Relaxed structures: F-43m CdSe(110) on P-43n Ag3PO4(110)

2 cells of CdSe(110) on 1 of Ag3PO4(110), with [001] along [001]; the film is strained by −2.1% and −2.1% in the plane and +2.2% along its normal. The learned potential PET-MAD placed the film on the substrate, for up to three pairs of terminations. DFT then relaxed up to 6 Å on each side of the interface, with the rest of the substrate held and the rest of the film rigid, and the same atoms of each slab alone.

The interface (36 Ag, 22 Cd, 48 O, 12 P and 22 Se atoms), relaxed in r2SCAN+rVV10:
140
Lattice="5.9819 0 0 0 8.4597 0 0 0 61.44" pbc="T T F"
Ag 5.541 6.856 6.565
O 1.556 8.362 6.783
O 4.981 4.511 6.851
Ag 3.026 3.537 7.227
Ag 5.742 1.019 7.342
O 3.6 1.22 7.565
O 0.921 3.062 7.748
O 3.572 7.17 7.793
P 2.695 8.443 7.815
P 5.959 4.258 8.015
O 0.85 5.512 8.272
Ag 3.128 5.499 9.223
O 2.064 0.127 9.252
O 5.114 3.979 9.31
Ag 5.921 7.225 9.342
Ag 1.935 2.198 10.026
Ag 4.878 1.975 10.051
O 2.109 4.237 10.976
O 5.065 8.457 10.994
Ag 2.924 7.513 11.191
Ag 5.949 5.133 11.263
P 0 0 12.261
O 0.893 1.264 12.261
O 3.885 2.966 12.261
P 2.991 4.23 12.261
O 3.885 5.494 12.261
O 0.893 7.196 12.261
Ag 2.991 1.058 13.318
Ag 0 3.172 13.318
O 5.088 0 13.524
O 2.097 4.23 13.524
Ag 1.496 6.345 14.376
Ag 4.486 6.345 14.376
O 2.097 0 15.227
O 5.088 4.23 15.227
Ag 0 1.058 15.433
Ag 2.991 3.172 15.433
P 2.991 0 16.491
O 3.885 1.264 16.491
O 0.893 2.966 16.491
P 0 4.23 16.491
O 0.893 5.494 16.491
O 3.885 7.196 16.491
Ag 2.991 5.287 17.548
Ag 0 7.402 17.548
O 2.097 0 17.754
O 5.088 4.23 17.754
Ag 1.496 2.115 18.606
Ag 4.486 2.115 18.606
O 5.088 0 19.457
O 2.097 4.23 19.457
Ag 0 5.287 19.663
Ag 2.991 7.402 19.663
P 0 0 20.72
O 0.893 1.264 20.72
O 3.885 2.966 20.72
P 2.991 4.23 20.72
O 3.885 5.494 20.72
O 0.893 7.196 20.72
Ag 2.991 1.058 21.778
Ag 0 3.172 21.778
O 5.088 0 21.984
O 2.097 4.23 21.984
Ag 1.496 6.345 22.835
Ag 4.486 6.345 22.835
O 2.097 0 23.687
O 5.088 4.23 23.687
Ag 0 1.058 23.893
Ag 2.991 3.172 23.893
P 2.991 0 24.95
O 3.885 1.264 24.95
O 0.893 2.966 24.95
P 0 4.23 24.95
O 0.893 5.494 24.95
O 3.885 7.196 24.95
Ag 2.974 5.146 25.979
Ag 5.974 7.252 26.131
O 2.099 0.03 26.22
O 5.089 4.244 26.214
Ag 1.193 2.154 27.078
Ag 4.101 2.184 27.072
O 5.199 0.155 27.753
Ag 2.923 7.276 27.896
O 1.964 4.306 28.098
Ag 5.892 5.213 28.297
P 5.881 0.119 29.14
O 3.972 3.181 29.141
O 3.821 5.694 29.148
O 0.816 1.396 29.249
P 3.01 4.387 29.239
O 0.814 7.351 29.277
Ag 2.891 1.024 29.718
O 4.801 0.166 30.235
Ag 0.028 3.215 30.498
O 2.251 4.331 30.611
Ag 0.605 5.952 31.063
Cd 4.054 0.168 32.512
Se 4.983 2.509 32.724
Cd 3.097 4.306 32.68
Se 4.873 6.26 32.815
Se 2.034 0.157 34.548
Cd 0.428 2.205 34.922
Cd 0.42 6.577 34.938
Se 1.867 4.392 34.951
Cd 3.237 0.149 36.903
Cd 3.475 4.373 37.04
Se 4.909 2.191 37.059
Se 4.901 6.562 37.075
Se 1.965 0.146 39.223
Cd 0.413 2.261 39.223
Se 1.965 4.376 39.223
Cd 0.413 6.491 39.223
Cd 3.404 0.146 41.431
Se 4.956 2.261 41.431
Cd 3.404 4.376 41.431
Se 4.956 6.491 41.431
Se 1.965 0.146 43.639
Cd 0.413 2.261 43.639
Se 1.965 4.376 43.639
Cd 0.413 6.491 43.639
Cd 3.404 0.146 45.847
Se 4.956 2.261 45.847
Cd 3.404 4.376 45.847
Se 4.956 6.491 45.847
Se 1.965 0.146 48.055
Cd 0.413 2.261 48.055
Se 1.965 4.376 48.055
Cd 0.413 6.491 48.055
Cd 3.452 0.154 50.206
Cd 3.452 4.383 50.206
Se 5.007 2.269 50.302
Se 5.007 6.499 50.302
Se 1.967 0.163 52.389
Se 1.967 4.393 52.389
Cd 0.41 2.277 52.598
Cd 0.41 6.507 52.598
Cd 3.876 0.164 54.118
Cd 3.876 4.394 54.118
Se 5.123 2.278 54.88
Se 5.123 6.508 54.88

The strained slab of F-43m CdSe(110) alone (22 Cd and 22 Se atoms), relaxed in r2SCAN+rVV10:
44
Lattice="5.9819 0 0 0 8.4597 0 0 0 35.84" pbc="T T F"
Se 5.128 2.269 6.68
Se 5.131 6.497 6.683
Cd 3.884 0.153 7.441
Cd 3.88 4.384 7.446
Cd 0.418 2.269 8.959
Cd 0.415 6.5 8.965
Se 1.97 0.155 9.171
Se 1.97 4.385 9.173
Se 5.012 2.26 11.254
Se 5.009 6.491 11.258
Cd 3.456 0.145 11.351
Cd 3.458 4.373 11.352
Se 1.969 0.138 13.502
Cd 0.417 2.252 13.503
Se 1.969 4.367 13.502
Cd 0.417 6.482 13.503
Cd 3.408 0.137 15.711
Se 4.96 2.252 15.71
Cd 3.408 4.367 15.711
Se 4.96 6.482 15.71
Se 1.969 0.138 17.919
Cd 0.417 2.252 17.919
Se 1.969 4.367 17.919
Cd 0.417 6.482 17.919
Cd 3.408 0.137 20.127
Se 4.96 2.252 20.127
Cd 3.408 4.367 20.127
Se 4.96 6.482 20.127
Se 1.969 0.138 22.335
Cd 0.417 2.252 22.335
Se 1.969 4.367 22.335
Cd 0.417 6.482 22.335
Cd 3.456 0.145 24.486
Cd 3.456 4.375 24.486
Se 5.011 2.261 24.581
Se 5.011 6.491 24.581
Se 1.971 0.154 26.669
Se 1.971 4.384 26.669
Cd 0.414 2.269 26.878
Cd 0.414 6.498 26.878
Cd 3.88 0.155 28.398
Cd 3.88 4.385 28.398
Se 5.127 2.269 29.16
Se 5.127 6.499 29.16
